Relaxed structures from a DFT study of these cases:
- cleavage on the (111) plane of TiSi2 (Fddd); C54 structure, axes b < a < c
- the (111) surface of TiSi2 (Fddd); C54 structure, axes b < a < c, cut between atomic planes 0.28 Å apart, with Si outermost on both sides

They can include metastable forms, forms that only their symmetry keeps from distorting, and reference structures, such as a clean host or a free molecule. Many lattices were held, and may come from another functional. Learned potentials proposed many of the starting structures, and made any amorphous part.

A slab (20 Si and 10 Ti atoms), relaxed in r2SCAN with the first 8 atoms held:
30
Lattice="4.761 0 0 -1.2005 4.7327 0 0 0 30.2" pbc="T T F"
Si 2.379 3.328 12.759
Si 1.199 0.51 13.689
Si 0.063 2.741 13.969
Si 2.444 4.656 14.899
Ti 2.422 2.131 15.224
Ti 0.041 4.046 16.154
Si 0.019 1.522 16.479
Si 2.4 3.437 17.409
Si 1.694 3.695 6.241
Si 1.224 1.403 6.586
Si 3.648 3.513 7.589
Ti 3.603 0.984 7.749
Ti 1.188 2.92 8.768
Si 1.204 0.417 9.008
Si 3.546 2.307 9.965
Si 2.431 4.549 10.247
Si 1.252 1.726 11.195
Ti 0.031 3.93 11.502
Ti 3.604 1.122 12.428
Si 2.464 0.936 17.694
Si 0.092 2.858 18.613
Ti 0.058 0.329 18.939
Ti 2.452 2.236 19.888
Si 1.211 4.449 20.227
Si 0.031 1.64 21.134
Si 3.672 3.86 21.394
Si 2.473 1.02 22.508
Ti 1.266 3.252 22.668
Ti 0.106 0.469 23.536
Si 3.668 2.725 23.773

A slab (20 Si and 10 Ti atoms), relaxed in r2SCAN with the first 8 atoms held:
30
Lattice="4.761 0 0 -1.2005 4.7327 0 0 0 30.8" pbc="T T F"
Si 1.2 0.511 13.41
Si 0.064 2.741 13.689
Si 2.445 4.656 14.619
Ti 2.422 2.132 14.944
Ti 0.042 4.047 15.874
Si 0.02 1.522 16.199
Si 2.4 3.437 17.129
Si 2.465 0.935 17.409
Si 1.27 0.595 6.565
Si 3.545 3.412 7.205
Ti 3.589 0.942 7.514
Ti 1.215 2.902 8.289
Si 1.217 0.388 8.908
Si 3.57 2.296 9.663
Si 2.435 4.503 9.949
Si 1.26 1.754 10.932
Ti 0.003 3.934 11.221
Ti 3.614 1.117 12.135
Si 2.389 3.332 12.504
Si 0.075 2.847 18.314
Ti 0.051 0.329 18.684
Ti 2.462 2.244 19.597
Si 1.204 4.424 19.887
Si 0.029 1.676 20.869
Si 3.655 3.882 21.155
Si 2.448 1.058 21.911
Ti 1.249 3.277 22.529
Ti 0.076 0.504 23.304
Si 3.68 2.767 23.614
Si 2.395 0.85 24.253
